Relaxed surfaces of Ga7AlAs8 (F-43m)

Miller indices refer to the conventional cell with roughly a = 11.5 Å. A slab's termination, or an adsorbate's site, needn't be the most stable one. Unless it was free, the lattice is the bulk crystal's, which may come from another functional.

A (100) slab with As8Ga8 beyond the crystal's formula (AlAs16Ga15), relaxed in r2SCAN+rVV10:
32
Lattice="7.9886 0 0 0 7.9886 0 0 0 25.2376" pbc="T T F"
Ga 0 0 8.163
As 2.283 0 8.239
As 5.706 0 8.239
Ga 0 3.994 8.164
As 2.283 3.994 8.247
As 5.706 3.994 8.247
Ga 2.032 1.994 9.766
Ga 5.957 1.994 9.766
Ga 2.032 5.994 9.766
Ga 5.957 5.994 9.766
As 0 1.99 11.185
As 3.994 1.989 11.229
As 0 5.999 11.185
As 3.994 5.999 11.229
Al 0 0 12.619
Ga 0 3.994 12.586
Ga 3.994 3.994 12.619
Ga 3.994 0 12.651
As 1.989 3.994 14.008
As 5.999 3.994 14.008
As 1.99 0 14.052
As 5.999 0 14.052
Ga 1.994 2.032 15.472
Ga 5.994 2.032 15.472
Ga 1.994 5.957 15.472
Ga 5.994 5.957 15.472
As 0 2.283 16.999
As 3.994 2.283 16.99
As 0 5.706 16.999
As 3.994 5.706 16.99
Ga 0 0 17.075
Ga 3.994 0 17.073

A (100) slab with As12Ga8 beyond the crystal's formula (Al4As44Ga36), relaxed in r2SCAN+rVV10:
84
Lattice="11.2976 0 0 0 11.2976 0 0 0 28.0639" pbc="T T F"
As 10.351 0.838 6.819
As 4.755 0.893 6.834
As 6.486 4.702 6.826
As 4.812 6.596 6.826
As 6.542 10.405 6.834
As 0.946 10.459 6.819
Ga 2.884 0.035 8.257
Ga 5.612 2.762 8.258
Ga 5.685 8.535 8.258
Ga 8.414 11.263 8.257
Ga 10.975 2.282 8.595
Ga 7.937 5.325 8.598
Ga 3.361 5.972 8.598
Ga 0.323 9.015 8.595
As 9.864 4.21 9.649
As 1.434 7.087 9.649
As 7.138 1.488 9.749
As 4.159 9.81 9.749
As 4.226 4.109 9.847
As 7.072 7.188 9.847
As 1.532 1.41 9.851
As 9.766 9.887 9.851
Al 5.649 0 11.071
Al 0 5.649 11.105
Ga 0 0 11.206
Ga 8.488 2.827 11.216
Ga 5.649 5.649 11.176
Ga 2.81 8.47 11.216
Ga 2.792 2.845 11.33
Ga 8.506 8.453 11.33
As 4.259 1.379 12.608
As 9.902 1.432 12.629
As 1.361 4.276 12.64
As 7.079 4.255 12.598
As 4.219 7.042 12.598
As 9.937 7.021 12.64
As 1.396 9.866 12.629
As 7.039 9.918 12.608
Ga 8.473 0.011 14.032
Ga 5.662 2.826 13.994
Ga 8.473 5.636 14.032
Ga 2.824 5.661 14.032
Ga 5.636 8.472 13.994
Ga 2.824 11.286 14.032
Ga 11.285 2.826 14.07
Ga 0.013 8.472 14.07
As 7.044 1.432 15.435
As 4.288 4.276 15.424
As 7.01 7.021 15.424
As 4.253 9.866 15.435
As 1.39 1.379 15.455
As 9.868 4.255 15.465
As 1.43 7.042 15.465
As 9.907 9.918 15.455
Ga 2.857 2.845 16.734
Ga 8.441 8.453 16.734
Ga 8.459 2.827 16.848
Ga 2.839 8.47 16.848
Ga 5.649 0 16.858
Ga 0 5.649 16.888
Al 0 0 16.993
Al 5.649 5.649 16.959
As 4.117 1.41 18.212
As 1.423 4.109 18.217
As 9.875 7.188 18.217
As 7.18 9.887 18.212
As 9.808 1.488 18.315
As 1.489 9.81 18.315
As 7.082 4.21 18.415
As 4.215 7.087 18.415
Ga 5.971 2.282 19.469
Ga 9.01 5.325 19.466
Ga 2.288 5.972 19.466
Ga 5.326 9.015 19.469
Ga 2.765 0.035 19.807
Ga 0.036 2.762 19.806
Ga 11.261 8.535 19.806
Ga 8.533 11.263 19.807
As 6.595 0.838 21.245
As 0.893 0.893 21.23
As 10.46 4.702 21.238
As 0.837 6.596 21.238
As 10.404 10.405 21.23
As 4.702 10.459 21.245

A (100) slab with As12Ga10 beyond the crystal's formula (Al4As44Ga38, net moment 2 μB), relaxed in r2SCAN+rVV10:
86
Lattice="11.2976 0 0 0 11.2976 0 0 0 30.8811" pbc="T T F"
Ga 2.745 2.818 8.03
As 4.368 1.181 8.197
As 1.11 4.395 8.165
As 9.403 7.614 8.233
As 7.607 9.374 8.22
As 10.406 0.871 8.252
As 0.883 10.388 8.258
Ga 2.75 5.668 9.601
Ga 0.023 2.667 9.692
Ga 11.15 8.675 9.737
Ga 8.684 11.115 9.695
Ga 2.649 11.291 9.728
Ga 8.823 6.149 10.012
Ga 6.125 8.777 9.989
Ga 5.281 2.411 10.054
As 1.336 7.118 11.037
As 7.156 1.301 11.083
As 9.896 4.217 11.065
As 4.228 9.883 11.076
As 4.186 4.26 11.153
As 1.461 1.466 11.296
As 7.036 7.026 11.365
As 9.867 9.875 11.414
Ga 8.45 2.837 12.519
Ga 0.021 5.654 12.526
Ga 2.809 8.437 12.494
Ga 5.651 11.278 12.58
Al 0.032 0.027 12.655
Ga 2.847 2.848 12.689
Al 5.6 5.574 12.66
Ga 8.478 8.47 12.784
As 9.863 1.454 13.981
As 7.066 4.189 14.005
As 1.401 4.277 14.039
As 4.197 7.066 13.978
As 1.463 9.86 13.985
As 4.27 1.397 14.058
As 9.927 6.996 14.071
As 7.012 9.903 14.099
Ga 8.473 0.063 15.441
Ga 11.268 2.82 15.413
Ga 8.473 5.59 15.441
Ga 2.824 5.69 15.441
Ga 0.07 8.455 15.423
Ga 2.824 11.255 15.441
Ga 5.679 2.82 15.468
Ga 5.578 8.455 15.458
As 1.379 1.397 16.823
As 4.248 4.277 16.843
As 7.02 6.996 16.81
As 9.934 9.903 16.782
As 7.084 1.454 16.9
As 9.88 4.189 16.876
As 1.452 7.066 16.903
As 4.186 9.86 16.896
Ga 8.468 8.47 18.097
Al 5.616 0.027 18.226
Ga 2.802 2.848 18.192
Al 0.049 5.574 18.221
Ga 11.296 11.278 18.301
Ga 8.496 2.837 18.362
Ga 5.628 5.654 18.355
Ga 2.84 8.437 18.387
As 9.911 7.026 19.516
As 7.079 9.875 19.467
As 4.188 1.466 19.585
As 1.463 4.26 19.728
As 9.79 1.301 19.798
As 7.05 4.217 19.816
As 4.312 7.118 19.844
As 1.421 9.883 19.806
Ga 0.367 2.411 20.827
Ga 8.124 6.149 20.869
Ga 10.821 8.777 20.892
Ga 5.796 8.675 21.144
Ga 5.625 2.667 21.189
Ga 8.263 11.115 21.186
Ga 3 11.291 21.153
Ga 2.899 5.668 21.28
As 6.541 0.871 22.629
As 7.543 7.614 22.648
As 4.766 10.388 22.623
As 1.281 1.181 22.684
As 4.539 4.395 22.716
As 9.34 9.374 22.661
Ga 2.904 2.818 22.851

A (100) slab with As16Ga14 beyond the crystal's formula (Al2As32Ga28, net moment 2 μB), relaxed in r2SCAN+rVV10:
62
Lattice="11.2976 0 0 0 11.2976 0 0 0 25.2376" pbc="T T F"
Ga 0.023 0.004 8.101
Ga 5.626 5.645 8.101
Ga 8.473 8.473 8.095
As 10.086 6.845 8.198
As 6.861 10.102 8.198
As 9.701 1.61 8.259
As 7.246 4.039 8.259
As 4.021 7.266 8.251
As 1.628 9.68 8.251
As 3.675 1.984 8.481
As 1.974 3.665 8.481
Ga 8.447 0.005 9.75
Ga 8.5 5.643 9.75
Ga 0.017 8.415 9.736
Ga 5.632 8.531 9.736
Ga 2.743 0.042 9.777
Ga 0.062 2.71 9.793
Ga 5.587 2.938 9.793
Ga 2.906 5.607 9.777
As 7.002 1.422 11.143
As 9.944 4.227 11.143
As 1.421 7.006 11.175
As 7.068 7.11 11.166
As 9.879 9.836 11.166
As 4.228 9.94 11.175
As 1.405 1.355 11.339
As 4.244 4.293 11.339
Ga 8.473 2.824 12.53
Ga 5.649 0.02 12.619
Ga 0 5.628 12.619
Al 5.649 5.762 12.619
Ga 2.824 8.473 12.59
Ga 8.473 8.473 12.648
Al 0 11.185 12.619
Ga 2.824 2.824 12.707
As 9.892 1.355 13.898
As 7.054 4.293 13.898
As 4.295 1.422 14.095
As 1.353 4.227 14.095
As 9.876 7.006 14.063
As 4.23 7.11 14.071
As 1.419 9.836 14.071
As 7.07 9.94 14.063
Ga 11.236 2.71 15.444
Ga 5.711 2.938 15.444
Ga 2.851 0.005 15.488
Ga 8.555 0.042 15.461
Ga 2.798 5.643 15.488
Ga 8.392 5.607 15.461
Ga 11.281 8.415 15.502
Ga 5.665 8.531 15.502
As 7.623 1.984 16.756
As 9.323 3.665 16.756
As 1.597 1.61 16.978
As 4.052 4.039 16.978
As 1.212 6.845 17.04
As 7.277 7.266 16.987
As 9.67 9.68 16.987
As 4.437 10.102 17.04
Ga 11.275 0.004 17.136
Ga 5.672 5.645 17.136
Ga 2.824 8.473 17.143

A (100) slab with As8Ga4 beyond the crystal's formula (Al2As24Ga18), relaxed in r2SCAN+rVV10:
44
Lattice="7.9886 0 0 0 7.9886 0 0 0 28.0639" pbc="T T F"
As 1.252 3.994 6.789
As 6.737 3.994 6.789
As 1.144 0 7.442
As 6.845 0 7.442
Ga 1.789 2.228 8.378
Ga 6.199 2.228 8.378
Ga 1.789 5.76 8.378
Ga 6.199 5.76 8.378
As 3.994 2.041 9.546
As 3.994 5.947 9.546
As 0 2.062 10.06
As 0 5.927 10.06
Ga 3.994 0 10.961
Al 3.994 3.994 11.099
Ga 0 0 11.311
Ga 0 3.994 11.495
As 2.092 0 12.539
As 5.896 0 12.539
As 2.104 3.994 12.707
As 5.885 3.994 12.707
Ga 2.063 1.931 14.032
Ga 5.926 1.931 14.032
Ga 2.063 6.057 14.032
Ga 5.926 6.057 14.032
As 0 1.89 15.357
As 0 6.098 15.357
As 3.994 1.902 15.524
As 3.994 6.087 15.524
Ga 0 3.994 16.569
Ga 3.994 3.994 16.752
Al 0 0 16.965
Ga 3.994 0 17.103
As 1.932 3.994 18.004
As 6.056 3.994 18.004
As 1.953 0 18.518
As 6.036 0 18.518
Ga 1.766 2.205 19.686
Ga 6.223 2.205 19.686
Ga 1.766 5.783 19.686
Ga 6.223 5.783 19.686
As 3.994 2.85 20.622
As 3.994 5.138 20.622
As 0 2.742 21.275
As 0 5.246 21.275

A (100) slab with AlAs8Ga5 beyond the crystal's formula (Al4As32Ga26), relaxed in r2SCAN+rVV10:
62
Lattice="11.2976 0 0 0 11.2976 0 0 0 25.2376" pbc="T T F"
Ga 8.468 5.661 8.063
As 6.86 1.635 8.188
As 4.474 4.024 8.207
Ga 2.832 5.629 8.16
As 1.207 7.249 8.194
As 10.086 9.666 8.203
Ga 8.465 11.293 8.156
As 10.072 4.042 8.277
As 6.855 7.271 8.283
As 1.977 0.851 8.524
As 3.664 10.443 8.515
Al 0.005 5.682 9.742
Al 5.601 0.146 9.755
Ga 2.978 2.775 9.782
Ga 8.431 2.821 9.763
Ga 5.648 5.615 9.763
Ga 2.684 8.52 9.774
Ga 8.511 8.476 9.765
Ga 0.047 11.157 9.774
As 9.893 1.383 11.119
As 1.449 4.236 11.111
As 4.208 7.07 11.123
As 7.054 9.926 11.113
As 7.047 4.227 11.245
As 9.904 7.067 11.233
As 4.31 1.463 11.349
As 1.347 9.821 11.346
Ga 11.275 2.859 12.486
Ga 5.689 8.445 12.491
Ga 2.824 -0.001 12.619
Ga 8.473 0.001 12.619
Ga 2.824 5.65 12.619
Ga 8.473 5.656 12.619
Ga 11.257 8.445 12.746
Ga 5.671 2.859 12.751
As 1.339 1.463 13.889
As 4.302 9.821 13.891
As 9.899 4.227 13.993
As 7.043 7.067 14.004
As 7.053 1.383 14.119
As 4.2 4.236 14.127
As 1.441 7.07 14.114
As 9.892 9.926 14.125
Al 0.048 0.146 15.483
Ga 2.671 2.775 15.455
Ga 8.516 2.821 15.474
Ga 0.001 5.615 15.475
Al 5.644 5.682 15.496
Ga 2.964 8.52 15.464
Ga 8.435 8.476 15.472
Ga 5.602 11.157 15.464
As 3.671 0.851 16.713
As 1.984 10.443 16.722
As 10.086 1.635 17.05
As 1.175 4.024 17.031
As 6.875 4.042 16.96
As 4.442 7.249 17.044
As 10.091 7.271 16.954
As 6.86 9.666 17.034
Ga 2.817 5.629 17.077
Ga 8.481 11.293 17.081
Ga 8.478 5.661 17.174

A (100) slab with AlAs8Ga5 beyond the crystal's formula (Al4As32Ga26, net moment 2 μB), relaxed in r2SCAN+rVV10:
62
Lattice="11.2976 0 0 0 11.2976 0 0 0 25.2376" pbc="T T F"
Ga 8.471 5.66 8.061
As 6.855 1.623 8.195
As 4.469 4.047 8.2
Ga 2.826 5.657 8.156
As 1.203 7.272 8.198
As 10.086 9.66 8.202
Ga 8.46 11.286 8.158
As 10.073 4.04 8.276
As 6.858 7.271 8.28
As 3.705 10.404 8.401
As 2.017 0.818 8.656
Al 5.569 0.113 9.739
Al 0.009 5.688 9.735
Ga 3.008 2.82 9.805
Ga 8.431 2.815 9.758
Ga 5.652 5.624 9.765
Ga 8.509 8.472 9.768
Ga 2.715 8.558 9.759
Ga 0.017 11.128 9.8
As 9.891 1.384 11.128
As 1.446 4.245 11.118
As 4.207 7.076 11.121
As 7.052 9.923 11.112
As 7.05 4.226 11.24
As 9.904 7.063 11.232
As 4.318 1.457 11.341
As 1.359 9.812 11.349
Ga 11.276 2.862 12.491
Ga 5.693 8.44 12.491
Ga 2.824 0.008 12.619
Ga 2.824 5.666 12.619
Ga 8.473 5.654 12.619
Ga 8.473 11.29 12.619
Ga 5.671 2.862 12.746
Ga 11.253 8.44 12.746
As 1.331 1.457 13.896
As 4.29 9.812 13.888
As 9.897 4.226 13.997
As 7.042 7.063 14.006
As 7.056 1.384 14.11
As 4.203 4.245 14.119
As 1.442 7.076 14.117
As 9.894 9.923 14.125
Ga 2.641 2.82 15.433
Ga 5.632 11.128 15.437
Al 0.08 0.113 15.498
Ga 8.516 2.815 15.479
Ga 11.295 5.624 15.472
Al 5.639 5.688 15.503
Ga 8.437 8.472 15.469
Ga 2.933 8.558 15.479
As 3.632 0.818 16.582
As 1.944 10.404 16.837
As 10.092 1.623 17.043
As 1.179 4.047 17.038
As 6.873 4.04 16.961
As 4.445 7.272 17.039
As 10.088 7.271 16.958
As 6.861 9.66 17.035
Ga 2.822 5.657 17.081
Ga 8.486 11.286 17.08
Ga 8.475 5.66 17.177

A (100) slab with As8Ga6 beyond the crystal's formula (AlAs16Ga13, net moment 1.9 μB), relaxed in r2SCAN+rVV10:
30
Lattice="7.9886 0 0 0 7.9886 0 0 0 25.2323" pbc="T T F"
Ga 0 3.994 7.963
As 2.27 3.994 8.191
As 5.718 3.994 8.191
As 1.196 0 8.519
As 6.792 0 8.519
Ga 1.891 2.078 9.764
Ga 6.097 2.078 9.764
Ga 1.891 5.91 9.764
Ga 6.097 5.91 9.764
As 3.994 2.01 11.069
As 3.994 5.979 11.069
As 0 2.087 11.334
As 0 5.901 11.334
Ga 3.994 0 12.428
Al 0 0 12.616
Ga 3.994 3.994 12.616
Ga 0 3.994 12.804
As 2.087 0 13.898
As 5.901 0 13.898
As 2.01 3.994 14.164
As 5.979 3.994 14.164
Ga 2.078 1.891 15.469
Ga 5.91 1.891 15.469
Ga 2.078 6.097 15.469
Ga 5.91 6.097 15.469
As 0 1.196 16.713
As 0 6.792 16.713
As 3.994 2.27 17.041
As 3.994 5.718 17.041
Ga 3.994 0 17.269

A (100) slab with AlAs8Ga5 beyond the crystal's formula (Al2As16Ga12), relaxed in r2SCAN+rVV10:
30
Lattice="7.9886 0 0 0 7.9886 0 0 0 25.2376" pbc="T T F"
Ga 2.002 5.997 7.974
As 4.271 5.992 8.201
As 7.722 5.991 8.188
As 0.804 2.01 8.526
As 3.198 1.995 8.527
Al 0.1 7.913 9.749
Ga 0.106 4.075 9.77
Ga 3.889 4.071 9.768
Ga 3.884 7.909 9.776
As 5.991 4.004 11.068
As 5.991 7.971 11.063
As 1.998 4.087 11.342
As 1.979 7.899 11.335
Ga 5.986 1.99 12.423
Ga 1.999 1.995 12.619
Ga 5.992 5.991 12.619
Ga 2.004 5.997 12.815
As 4.084 2.015 13.903
As 7.896 1.996 13.896
As 4.012 5.992 14.175
As 7.979 5.992 14.17
Ga 4.074 0.11 15.462
Ga 7.912 0.105 15.469
Al 4.07 3.895 15.488
Ga 7.908 3.889 15.468
As 1.999 0.796 16.711
As 1.985 3.19 16.711
As 5.992 4.261 17.05
As 5.991 7.712 17.036
Ga 5.986 1.992 17.264

A (100) slab with AlAs8Ga5 beyond the crystal's formula (Al2As16Ga12, net moment 2 μB), relaxed in r2SCAN+rVV10:
30
Lattice="7.9886 0 0 0 7.9886 0 0 0 25.2376" pbc="T T F"
Ga 1.982 5.991 7.975
As 4.258 5.981 8.193
As 7.707 5.986 8.201
As 0.764 2.004 8.43
As 3.161 1.988 8.636
Al 0.102 7.939 9.731
Ga 0.111 4.034 9.753
Ga 3.892 4.094 9.793
Ga 3.895 7.865 9.797
As 6 3.999 11.074
As 6.002 7.964 11.074
As 1.987 4.083 11.342
As 1.973 7.9 11.327
Ga 5.982 1.985 12.428
Ga 2.004 1.991 12.619
Ga 6.003 5.98 12.619
Ga 2.009 6.001 12.809
As 4.083 2.022 13.91
As 7.899 2.007 13.896
As 4.018 5.981 14.164
As 7.984 5.983 14.163
Ga 4.118 0.099 15.44
Ga 7.889 0.102 15.444
Al 4.044 3.892 15.507
Ga 7.948 3.883 15.485
As 2.007 0.833 16.601
As 1.99 3.23 16.808
As 5.997 4.276 17.037
As 6.002 7.725 17.045
Ga 5.992 2.012 17.262
